Relaxed crystal structures

Sr3LaWN5 (Cmcm), relaxed in r2SCAN:
{"group": "Cmcm", "cell": {"a": 7.603, "b": 17.356, "c": 5.938}, "sites": [["Sr", "4c", 0, 0.0432, 0.25], ["Sr", "8g", 0.222, 0.6909, 0.25], ["La", "4c", 0, 0.447, 0.25], ["W", "4c", 0, 0.8556, 0.25], ["N", "4c", 0, 0.5771, 0.25], ["N", "8f", 0, 0.2103, -0.0022], ["N", "8g", 0.1849, 0.9255, 0.25]]}

Sr3LaWN5 (P1), relaxed in r2SCAN:
{"group": "P1", "cell": {"a": 6.255, "b": 6.14, "c": 5.393, "alpha": 115.81, "beta": 115.54, "gamma": 79.12}, "sites": [["Sr", "1a", 0.2009, 0.4113, 0.9308], ["Sr", "1a", 0.4081, 0.8232, 0.7408], ["Sr", "1a", 0.5908, 0.2017, 0.521], ["La", "1a", 0.828, 0.5892, 0.3315], ["W", "1a", 0, 0, 0.07], ["N", "1a", 0.1627, 0.3583, 0.3876], ["N", "1a", 0.3113, 0.8532, 0.2246], ["N", "1a", 0.6784, 0.1889, 0.0741], ["N", "1a", 0.8317, 0.6797, 0.8805], ["N", "1a", 0.9981, 0.0033, 0.7341]]}

Sr3LaWN5 (P21/m), relaxed in r2SCAN:
{"group": "P2_1/m", "cell": {"a": 6.534, "b": 7.017, "c": 9.113, "beta": 66.02}, "sites": [["N", "2a", 0, 0, 0], ["La", "2e", 0.2703, 0.25, -0.0286], ["Sr", "2e", 0.7403, 0.25, 0.9653], ["Sr", "4f", 0.8279, 0.0133, 0.3726], ["W", "2e", 0.3251, 0.25, 0.3144], ["N", "4f", 0.3584, 0.0422, 0.1785], ["N", "2e", 0.0325, 0.25, 0.4712], ["N", "2e", 0.5072, 0.25, 0.4309]]}

Sr3LaWN5 (P21), relaxed in r2SCAN:
{"group": "P2_1", "cell": {"a": 6.615, "b": 7.019, "c": 9.242, "beta": 71.49}, "sites": [["N", "2a", 1.0444, 0.0137, -0.0467], ["La", "2a", 0.2284, 0.2982, 0.9837], ["Sr", "2a", 0.7167, 0.2721, 0.9598], ["Sr", "2a", 0.742, 0.9909, 0.3927], ["Sr", "2a", 0.8795, 0.4589, 0.3593], ["W", "2a", 0.3468, 0.216, 0.3082], ["N", "2a", 0.4853, 0.02, 0.173], ["N", "2a", 0.3313, 0.4299, 0.1927], ["N", "2a", 0.0641, 0.167, 0.428], ["N", "2a", 0.5095, 0.2646, 0.4364]]}

Sr3LaWN5 (P-1), relaxed in r2SCAN:
{"group": "P-1", "cell": {"a": 5.36, "b": 5.324, "c": 12.761, "alpha": 89.9, "beta": 77.35, "gamma": 90.76}, "sites": [["Sr", "2i", 0.2548, 0.7444, 0.0005], ["Sr", "2i", 0.1716, 0.2694, 0.1979], ["Sr", "2i", 0.5599, 0.2575, 0.3898], ["La", "2i", 0.0651, 0.7544, 0.3952], ["W", "2i", 0.7218, 0.8243, 0.1956], ["N", "2i", 0.0626, 0.7871, 0.1977], ["N", "2i", 0.6896, 0.1674, 0.1956], ["N", "2i", 0.6985, 0.728, 0.0525], ["N", "2i", 0.548, 0.7287, 0.3415], ["N", "2i", 0.0527, 0.2454, 0.4085]]}

Sr3LaWN5 (P21/c), relaxed in r2SCAN:
{"group": "P2_1/n", "cell": {"a": 5.727, "b": 7.101, "c": 18.073, "beta": 91.37}, "sites": [["W", "4e", 0.3139, 0.1558, 0.1256], ["N", "4e", 0.2814, 0.3558, 0.0566], ["N", "4e", 0.6303, 0.1362, 0.1433], ["N", "4e", 0.1809, 0.2453, 0.2134], ["N", "4e", 0.2212, 0.9271, 0.0773], ["N", "4e", 0.8282, 0.6221, 0.1488], ["La", "4e", 0.2201, 0.6236, 0.1606], ["Sr", "4e", 0.7637, 0.3622, 0.2463], ["Sr", "4e", 0.7593, 0.3814, 0.0493], ["Sr", "4e", 0.7649, 0.8839, 0.0577]]}

Sr3LaWN5 (P21/c), relaxed in r2SCAN:
{"group": "P2_1/n", "cell": {"a": 5.597, "b": 7.182, "c": 18.166, "beta": 90.89}, "sites": [["W", "4e", 0.3042, 0.1608, 0.1236], ["N", "4e", 0.2758, 0.3527, 0.0526], ["N", "4e", 0.6292, 0.1424, 0.1445], ["N", "4e", 0.1622, 0.2494, 0.2102], ["N", "4e", 0.2185, 0.9354, 0.0763], ["N", "4e", 0.7647, 0.6218, 0.1576], ["Sr", "4e", 0.2482, 0.6261, 0.1591], ["La", "4e", 0.765, 0.3559, 0.2436], ["Sr", "4e", 0.7605, 0.3878, 0.0495], ["Sr", "4e", 0.7618, 0.8848, 0.0593]]}

Sr3LaWN5 (P21/c), relaxed in r2SCAN:
{"group": "P2_1/c", "cell": {"a": 5.782, "b": 17.903, "c": 7.013, "beta": 89.15}, "sites": [["W", "4e", 0.2919, 0.1214, 0.8827], ["N", "4e", 0.2559, 0.0612, 0.1003], ["N", "4e", 0.6024, 0.1464, 0.8626], ["N", "4e", 0.1144, 0.2087, -0.091], ["N", "4e", 0.2203, 0.0619, 0.6656], ["N", "4e", 0.7268, 0.1577, 0.3813], ["Sr", "4e", 0.2888, 0.1592, 0.3803], ["La", "4e", 0.8139, 0.2592, 0.1662], ["Sr", "4e", 0.7743, 0.0631, 0.1161], ["Sr", "4e", 0.7535, 0.0464, 0.6199]]}

Sr3LaWN5 (Pna21), relaxed in r2SCAN:
{"group": "Pna2_1", "cell": {"a": 7.008, "b": 17.919, "c": 5.764}, "sites": [["W", "4a", 0.8791, 0.122, 0.2919], ["N", "4a", 0.0974, 0.0621, 0.2579], ["N", "4a", 0.862, 0.1474, 0.6036], ["N", "4a", 0.9013, 0.2092, 0.1145], ["N", "4a", 0.662, 0.0616, 0.2229], ["N", "4a", 0.3804, 0.1575, 0.7276], ["Sr", "4a", 0.3785, 0.1587, 0.2879], ["La", "4a", 0.1574, 0.2578, 0.8111], ["Sr", "4a", 0.1168, 0.0621, 0.7686], ["Sr", "4a", 0.6207, 0.0472, 0.76]]}

Sr3LaWN5 (P-1), relaxed in r2SCAN:
{"group": "P-1", "cell": {"a": 11.044, "b": 13.032, "c": 5.526, "alpha": 76.89, "beta": 75.08, "gamma": 72.72}, "sites": [["W", "2i", 0.7491, 0.2901, 0.0463], ["N", "2i", 0.7494, 0.4396, 0.9392], ["N", "2i", 0.7619, 0.2658, 0.3847], ["N", "2i", 0.9043, 0.2099, 0.8762], ["N", "2i", 0.5838, 0.2788, 0.0415], ["W", "2i", 0.3032, 0.1559, 0.8245], ["N", "2i", 0.4846, 0.1063, 0.7284], ["N", "2i", 0.2698, 0.1542, 0.171], ["N", "2i", 0.2357, 0.048, 0.7777], ["N", "2i", 0.2598, 0.3108, 0.6807], ["N", "1b", 0, 0, 0.5], ["N", "2i", -0.0129, 0.3948, 0.3136], ["N", "1h", 0.5, 0.5, 0.5], ["Sr", "1a", 0, 0, 0], ["Sr", "1e", 0.5, 0.5, 0], ["La", "2i", -0.0057, 0.195, 0.428], ["Sr", "2i", 0.0055, 0.3912, 0.8057], ["Sr", "2i", 0.2482, 0.9632, 0.3914], ["Sr", "2i", 0.2366, 0.3466, 0.2102], ["La", "2i", 0.2472, 0.5425, 0.5881], ["Sr", "2i", 0.4846, 0.9018, 0.7902], ["Sr", "2i", 0.5238, 0.298, 0.6013]]}

Sr3LaWN5 (C2/c), relaxed in r2SCAN:
{"group": "C2/c", "cell": {"a": 24.791, "b": 5.333, "c": 10.789, "beta": 90.25}, "sites": [["W", "8f", 0.1523, 0.5609, 0.9119], ["N", "8f", 0.1509, 0.9062, 0.8988], ["N", "8f", 0.1524, 0.512, 0.0804], ["N", "8f", 0.2242, 0.4754, 0.8603], ["N", "8f", 0.0791, 0.4707, 0.8614], ["Sr", "8f", 0.2491, 0.0076, 0.8721], ["Sr", "8f", 0.1511, -0.0016, 0.1348], ["Sr", "8f", 0.0548, 0.4982, 0.1288], ["La", "8f", 0.0525, 0.0096, 0.8784], ["N", "8f", 0.0458, 0.0054, 0.1202]]}

Sr3LaWN5 (P2/c), relaxed in r2SCAN:
{"group": "P2/c", "cell": {"a": 7.021, "b": 5.734, "c": 18.269, "beta": 78.9}, "sites": [["W", "4g", 0.8103, 0.2939, 0.1242], ["N", "4g", 0.0586, 0.247, 0.0651], ["N", "4g", 0.7904, 0.6069, 0.1508], ["N", "4g", 0.7698, 0.1126, 0.211], ["N", "4g", 0.6281, 0.2392, 0.0608], ["N", "4g", 0.2978, 0.7265, 0.1562], ["Sr", "4g", 0.2976, 0.284, 0.1575], ["La", "2e", 0, 0.8077, 0.25], ["La", "2f", 0.5, 0.805, 0.25], ["Sr", "4g", 0.0876, 0.7673, 0.0589], ["Sr", "4g", 0.5951, 0.7542, 0.0507]]}

Sr3LaWN5 (P21/c), relaxed in r2SCAN:
{"group": "P2_1/c", "cell": {"a": 11.613, "b": 18.001, "c": 7.051, "beta": 90.11}, "sites": [["W", "4e", 0.1476, 0.1253, 0.8219], ["W", "4e", 0.6473, 0.1192, 0.878], ["N", "4e", 0.0905, 0.0833, 0.0446], ["N", "4e", 0.6337, 0.0574, 0.0919], ["N", "4e", 0.3041, 0.1433, 0.848], ["N", "4e", 0.8028, 0.1407, 0.8554], ["N", "4e", 0.0674, 0.2118, 0.7529], ["N", "4e", 0.5628, 0.2067, 0.9257], ["N", "4e", 0.1325, 0.0538, 0.625], ["N", "4e", 0.6005, 0.065, 0.6607], ["N", "4e", 0.3678, 0.1598, 0.3625], ["N", "4e", 0.8674, 0.1611, 0.3569], ["Sr", "4e", 0.1477, 0.158, 0.3454], ["Sr", "4e", 0.6473, 0.1621, 0.364], ["La", "4e", 0.4114, 0.2645, 0.1662], ["La", "4e", 0.918, 0.2335, 0.0287], ["Sr", "4e", 0.3993, 0.067, 0.1013], ["Sr", "4e", 0.8759, 0.0522, 0.1162], ["Sr", "4e", 0.372, 0.0438, 0.5991], ["Sr", "4e", 0.8948, 0.0654, 0.6053]]}

Sr3LaWN5 (P21/c), relaxed in r2SCAN:
{"group": "P2_1/c", "cell": {"a": 11.397, "b": 7.092, "c": 18.846, "beta": 73.26}, "sites": [["W", "4e", 0.0826, 0.8326, 0.127], ["W", "4e", 0.5912, 0.8888, 0.1207], ["N", "4e", 0.0631, 0.0574, 0.0791], ["N", "4e", 0.6112, 0.0941, 0.0553], ["N", "4e", 0.2302, 0.8425, 0.15], ["N", "4e", 0.7357, 0.866, 0.1477], ["N", "4e", 0.9604, 0.7736, 0.2149], ["N", "4e", 0.4644, 0.9601, 0.2036], ["N", "4e", 0.0995, 0.635, 0.0567], ["N", "4e", 0.5828, 0.6696, 0.0627], ["N", "4e", 0.307, 0.3781, 0.1597], ["N", "4e", 0.81, 0.365, 0.1556], ["Sr", "4e", 0.0434, 0.3594, 0.1517], ["Sr", "4e", 0.5381, 0.3595, 0.1651], ["La", "4e", 0.251, 0.0779, 0.2469], ["La", "4e", 0.7956, 0.0635, 0.2422], ["Sr", "4e", 0.3599, 0.1085, 0.0622], ["Sr", "4e", 0.8509, 0.1184, 0.0524], ["Sr", "4e", 0.3555, 0.6127, 0.0527], ["Sr", "4e", 0.849, 0.6117, 0.0566]]}

Sr3LaWN5 (P21/m), relaxed in r2SCAN:
{"group": "P2_1/m", "cell": {"a": 9.074, "b": 14.891, "c": 10.835, "beta": 103.08}, "sites": [["Sr", "2a", 0, 0, 0], ["Sr", "2e", 0.2402, 0.25, 0.6248], ["Sr", "2e", 0.4056, 0.25, 0.1972], ["Sr", "2e", 0.5955, 0.25, 0.8159], ["Sr", "4f", 0.0903, 0.6264, 0.2796], ["Sr", "4f", 0.2002, -0.0001, 0.6031], ["Sr", "4f", 0.3259, 0.1065, 0.9337], ["Sr", "4f", 0.4845, 0.6314, 0.5168], ["La", "4f", 0.116, 0.1248, 0.3013], ["La", "4f", 0.2688, 0.6367, 0.892], ["W", "2e", 0.0636, 0.25, 0.986], ["W", "2e", 0.8947, 0.25, 0.4572], ["W", "4f", 0.433, 0.5173, 0.2455], ["N", "2e", 0.132, 0.25, 0.8351], ["N", "2e", 0.2991, 0.25, 0.3987], ["N", "2e", 0.534, 0.25, 0.0213], ["N", "2e", 0.7342, 0.25, 0.5415], ["N", "2e", 0.8529, 0.25, 0.9461], ["N", "2e", 0.8741, 0.25, 0.2799], ["N", "4f", 0.0106, 0.1467, 0.5137], ["N", "4f", 0.0808, 0.5133, 0.7842], ["N", "4f", 0.1466, 0.1499, 0.0799], ["N", "4f", 0.3153, 0.5057, 0.3689], ["N", "4f", 0.319, 0.5433, 0.0836], ["N", "4f", 0.4298, 0.1123, 0.7004], ["N", "4f", 0.4471, 0.5855, 0.7484]]}
